Relaxed structures from a DFT study of the aqueous equilibrium [WO2(C2H3O2)(OH)2(H2O)]⁻ ⇌ [WO2(C2H3O2)(OH)3]²⁻ + H⁺; ligand, in any protonation state: acetate

They can include metastable forms and fragments. Learned potentials proposed many of the starting structures.

A dissolved species (2 C, 4 H, 6 O and 1 W atoms, charge -2, singlet), relaxed in B3LYP-D4 in a continuum of water:
13
pbc="F F F"
W 0.465 1.341 1.867
O -0.501 0.266 -0.107
C -0.092 -0.651 -0.884
C -1.031 -1.113 -1.98
O 1.037 -1.212 -0.768
H -1.678 -0.292 -2.317
H -0.475 -1.534 -2.828
H -1.677 -1.906 -1.566
O -1.046 0.712 2.561
O 0.182 2.767 0.845
O 1.321 2 3.267
O 1.849 0.088 1.36
H 1.645 -0.466 0.549

A dissolved species (2 C, 6 H, 7 O and 1 W atoms, charge -2, singlet), relaxed in B3LYP-D4 in a continuum of water:
16
pbc="F F F"
W 1.371 0.996 0.951
O -0.446 -0.237 0.158
C -1.227 -0.091 -0.841
C -2.335 -1.114 -0.984
O -1.108 0.825 -1.697
H -1.888 -2.081 -1.265
H -3.059 -0.818 -1.755
H -2.846 -1.257 -0.02
O 2.286 -0.573 -0.018
O 1.25 -0.381 2.414
O 2.876 1.79 1.364
O 0.134 1.913 1.828
O 1.173 1.868 -0.791
H 1.694 -1.286 -0.294
H 1.79 -1.157 2.207
H 0.335 1.603 -1.255

A dissolved species (2 C, 6 H, 7 O and 1 W atoms, charge -2, singlet), relaxed in B3LYP-D4 in a continuum of water:
16
pbc="F F F"
W -1.683 -0.576 -0.805
O 0.184 0.69 -0.047
C 1.428 0.43 0.013
C 2.318 1.474 0.658
O 1.941 -0.643 -0.409
H 3.372 1.322 0.392
H 1.995 2.486 0.377
H 2.217 1.385 1.753
O -0.26 -1.798 -1.313
O -2.634 0.743 0.338
O -3.001 -1.622 -1.295
O -1.605 0.601 -2.128
O -1.403 -1.341 1.121
H -2.692 0.454 1.261
H 0.645 -1.488 -1.027
H -0.823 -2.115 1.108

A dissolved species (2 C, 6 H, 7 O and 1 W atoms, charge -2, singlet), relaxed in B3LYP-D4 in a continuum of water:
16
pbc="F F F"
W 0.277 -0.116 -1.938
O 0.311 0.477 0.389
C -0.222 -0.012 1.437
C 0.017 0.739 2.733
O -0.935 -1.052 1.448
H -0.571 1.672 2.713
H -0.29 0.146 3.605
H 1.076 1.02 2.823
O -0.889 -1.558 -1.192
O 1.331 1.307 -1.997
O 0.176 -0.635 -3.609
O 1.813 -1.246 -1.333
O -1.395 0.982 -1.844
H 1.54 -2.143 -1.091
H -1.228 1.932 -1.932
H -1.012 -1.514 -0.212

A dissolved species (2 C, 4 H, 6 O and 1 W atoms, charge -2, singlet), relaxed in B3LYP-D4 in a continuum of water:
13
pbc="F F F"
W 0.127 1.361 0.719
O 0.581 -0.806 0.846
C 0.325 -1.845 0.13
C -0.444 -1.666 -1.163
O 0.705 -2.983 0.477
H 0.142 -1.039 -1.852
H -0.65 -2.635 -1.634
H -1.388 -1.136 -0.97
O -1.585 0.867 0.784
O -0.339 3.272 0.668
O 1.018 1.324 -0.825
O 1.09 1.411 2.219
H 0.419 3.874 0.6

A dissolved species (2 C, 4 H, 6 O and 1 W atoms, charge -2, singlet), relaxed in B3LYP-D4 in a continuum of water:
13
pbc="F F F"
W -1.341 -0.702 -0.473
O 0.834 -0.614 -0.877
C 1.838 0.037 -0.396
C 1.604 0.989 0.758
O 2.986 -0.104 -0.866
H 0.908 1.781 0.445
H 1.126 0.455 1.593
H 2.547 1.438 1.093
O -1.296 -1.901 -1.791
O -3.288 -0.896 -0.253
O -1.348 1.041 -0.848
O -0.891 -1.191 1.182
H -3.677 -0.332 0.433

A dissolved species (2 C, 6 H, 7 O and 1 W atoms, charge -2, singlet), relaxed in B3LYP-D4 in a continuum of water:
16
pbc="F F F"
W 0.811 1.663 0.588
O -0.165 -0.184 -0.454
C -1.156 -0.93 -0.153
C -1.522 -1.999 -1.161
O -1.81 -0.829 0.918
H -1.57 -1.567 -2.172
H -2.477 -2.479 -0.911
H -0.728 -2.764 -1.169
O 1.684 2.87 1.508
O -0.444 2.579 -0.264
O 1.851 1.668 -1.135
O 2.139 0.151 1.022
O -0.287 1.035 2.083
H 2.649 1.124 -1.064
H -0.945 0.346 1.803
H 1.971 -0.683 0.562

A dissolved species (2 C, 6 H, 7 O and 1 W atoms, charge -2, singlet), relaxed in B3LYP-D4 in a continuum of water:
16
pbc="F F F"
W -0.247 1.823 0.594
O -0.329 -0.443 -0.086
C 0.248 -1.086 -1.021
C -0.01 -2.578 -1.086
O 1.026 -0.556 -1.861
H 0.592 -3.069 -0.302
H 0.278 -2.993 -2.06
H -1.067 -2.798 -0.876
O -0.031 3.487 1.1
O -1.85 1.854 -0.162
O 0.892 1.944 -0.979
O 1.384 1.049 1.566
O -1.075 1.006 2.244
H 1.035 1.066 -1.428
H -2.038 0.952 2.161
H 1.191 0.343 2.197

A dissolved species (2 C, 4 H, 6 O and 1 W atoms, charge -2, singlet), relaxed in B3LYP-D4 in a continuum of water:
13
pbc="F F F"
W -2.287 -0.203 -0.413
O 0.14 -0.308 -0.449
C 1.047 0.149 0.315
C 2.485 -0.107 -0.089
O 0.807 0.809 1.367
H 3.18 0.127 0.727
H 2.725 0.532 -0.955
H 2.612 -1.153 -0.407
O -2.059 -1.965 -0.487
O -4.035 -0.025 -0.207
O -1.812 0.742 1.209
O -1.975 0.57 -1.984
H -0.828 0.831 1.374

A dissolved species with 12 outer waters (2 C, 28 H, 18 O and 1 W atoms, charge -2, singlet), relaxed in B3LYP-D4 in a continuum of water:
49
pbc="F F F"
W 1.335 0.78 0.547
O 0.289 0.014 -1.473
C 0.648 -0.846 -2.342
C -0.374 -1.281 -3.365
O 1.816 -1.329 -2.383
H -0.579 -0.438 -4.043
H -0.009 -2.134 -3.95
H -1.319 -1.539 -2.866
O 0.07 -0.256 1.256
O 0.684 2.317 -0.048
O 2.278 1.277 1.966
O 2.815 -0.032 -0.383
H 2.561 -0.576 -1.193
O -2.258 1.033 -1.943
H -1.329 0.768 -1.745
H -2.351 1.98 -1.688
O -2.373 0.737 2.016
H -2.945 0.363 1.307
H -1.478 0.371 1.807
O -3.608 -0.439 -0.169
H -4.539 -0.543 -0.412
H -3.185 0.116 -0.884
O -2.698 3.672 -1.19
H -3.653 3.813 -1.107
H -2.364 3.601 -0.257
O 1.73 -4.142 -2.117
H 0.785 -4.204 -1.849
H 1.855 -3.184 -2.277
O -1.557 3.293 1.245
H -0.707 3.013 0.83
H -1.936 2.443 1.569
O 4.143 -0.599 2.972
H 3.398 0 2.757
H 4.74 -0.455 2.209
O -1.588 -2.289 0.396
H -0.92 -1.617 0.665
H -2.373 -1.751 0.155
O 4.568 2.773 1.639
H 3.713 2.309 1.808
H 4.936 2.945 2.518
O 5.405 0.292 0.531
H 4.526 0.117 0.122
H 5.299 1.2 0.888
O -0.969 -4.231 -1.395
H -1.468 -4.028 -2.2
H -1.183 -3.489 -0.771
O -3.134 -0.266 4.464
H -3.82 0.332 4.794
H -2.879 0.107 3.585

A dissolved species with 12 outer waters (2 C, 28 H, 18 O and 1 W atoms, charge -2, singlet), relaxed in B3LYP-D4 in a continuum of water:
49
pbc="F F F"
W 0.07 0.026 1.365
O -0.772 -1.333 -0.417
C -0.211 -2.109 -1.256
C -1.056 -2.641 -2.387
O 1.012 -2.414 -1.185
H -1.117 -1.856 -3.16
H -0.611 -3.539 -2.832
H -2.079 -2.848 -2.043
O -1.342 -0.67 2.182
O -0.369 1.279 0.167
O 0.855 0.971 2.648
O 1.561 -1.12 1.018
H 1.488 -1.675 0.186
O -4.701 0.693 -0.908
H -5.126 0.338 -1.703
H -4.268 -0.091 -0.477
O 2.196 3.65 -2.014
H 1.807 4.23 -2.686
H 1.649 3.799 -1.198
O 1.28 1.014 -2.183
H 1.655 1.923 -2.221
H 0.739 1.025 -1.366
O 1.969 -0.154 4.858
H 1.538 0.286 4.083
H 2.309 0.573 5.402
O -1.039 1.075 -3.768
H -0.162 1.009 -3.327
H -1.61 1.427 -3.047
O 0.644 3.838 0.211
H 0.234 2.941 0.19
H 1.174 3.823 1.041
O -1.471 -3.458 2.264
H -1.959 -3.689 1.459
H -1.419 -2.476 2.235
O -2.379 2.094 -1.538
H -1.712 1.774 -0.888
H -3.208 1.607 -1.322
O 2.039 3.42 2.595
H 1.623 2.524 2.671
H 1.684 3.923 3.343
O -3.396 -1.369 0.278
H -2.511 -1.406 -0.158
H -3.138 -1.097 1.177
O 3.996 -1.625 3.67
H 3.3 -1.095 4.127
H 4.668 -1.783 4.349
O 2.325 -3.89 -3.076
H 2.028 -3.568 -3.94
H 1.814 -3.354 -2.421

A dissolved species with 12 outer waters (2 C, 30 H, 19 O and 1 W atoms, charge -2, singlet), relaxed in B3LYP-D4 in a continuum of water:
52
pbc="F F F"
W 0.361 0.916 -0.04
O -1.068 -0.81 -0.65
C -1.828 -0.919 -1.676
C -2.852 -2.027 -1.647
O -1.731 -0.164 -2.675
H -2.328 -2.994 -1.715
H -3.557 -1.941 -2.483
H -3.392 -2.013 -0.689
O 1.571 -0.739 -0.087
O -0.104 0.282 1.788
O 1.656 2.032 0.328
O -1.104 1.908 -0.045
O 0.609 0.985 -2.01
H 1.135 -1.547 -0.392
H 0.417 -0.454 2.182
H -0.2 0.65 -2.47
O -2.547 -0.835 2.375
H -1.684 -0.385 2.2
H -2.385 -1.738 2.051
O 1.313 3.475 -2.947
H 2.167 3.318 -3.375
H 1.047 2.587 -2.606
O -3.389 -0.237 -4.847
H -3.349 -1.134 -5.21
H -2.801 -0.262 -4.053
O 3.425 -1.659 1.527
H 3.711 -2.503 1.144
H 2.759 -1.286 0.87
O 4.276 1.804 -0.625
H 3.379 1.924 -0.244
H 4.738 1.213 0.014
O 5.492 0.125 1.236
H 6.242 -0.356 0.855
H 4.788 -0.559 1.366
O -0.887 2.276 3.567
H -1.812 2.477 3.306
H -0.598 1.572 2.943
O -3.544 2.867 2.785
H -3.651 2.241 2.024
H -4.179 2.562 3.45
O 0.981 -2.026 2.936
H 0.404 -2.486 2.285
H 1.877 -2.032 2.539
O -3.611 1.103 0.678
H -3.374 0.308 1.207
H -2.738 1.399 0.32
O -0.917 -2.921 1.101
H -0.968 -2.196 0.429
H -0.923 -3.745 0.594
O 3.22 0.473 -2.869
H 2.271 0.575 -2.633
H 3.683 0.897 -2.112

A dissolved species with 12 outer waters (2 C, 30 H, 19 O and 1 W atoms, charge -2, singlet), relaxed in B3LYP-D4 in a continuum of water:
52
pbc="F F F"
W 0.124 -0.124 0.473
O -1.642 -0.844 -0.853
C -2.539 -0.163 -1.458
C -3.755 -0.912 -1.946
O -2.452 1.081 -1.627
H -3.489 -1.931 -2.258
H -4.252 -0.375 -2.765
H -4.46 -0.991 -1.102
O 1.079 -1.182 -0.975
O -0.103 -1.924 1.282
O 1.578 0.401 1.311
O -1.207 0.476 1.493
O 0.094 1.369 -0.8
H 0.648 -1.976 -1.335
H 0.666 -2.519 1.125
H -0.797 1.475 -1.215
O 3.496 -0.289 -1.737
H 2.601 -0.682 -1.563
H 3.317 0.678 -1.675
O 2.291 -3.378 0.995
H 2.914 -2.614 0.967
H 2.525 -3.86 1.803
O 2.593 2.998 1.271
H 1.766 3.535 1.26
H 2.274 2.079 1.396
O -0.854 -3.313 -1.738
H -0.794 -3.907 -0.974
H -1.289 -2.501 -1.386
O -2.088 3.029 1.132
H -2.462 3.023 0.237
H -1.799 2.095 1.277
O 2.568 2.363 -1.485
H 1.642 2.035 -1.39
H 2.761 2.678 -0.574
O -3.65 -0.742 1.934
H -3.373 -1.661 1.733
H -2.822 -0.232 1.779
O -2.46 -3.244 1.321
H -1.577 -2.79 1.279
H -2.676 -3.44 0.397
O 6.134 -0.159 2.206
H 5.337 -0.501 1.733
H 6.717 -0.928 2.292
O 3.881 -1.056 0.897
H 3.934 -0.826 -0.064
H 3.116 -0.509 1.189
O 0.248 4.493 1.132
H 0.151 5.13 1.855
H -0.593 3.969 1.138
O -4.466 2.619 -2.63
H -5.099 2.029 -3.066
H -3.759 2.016 -2.291
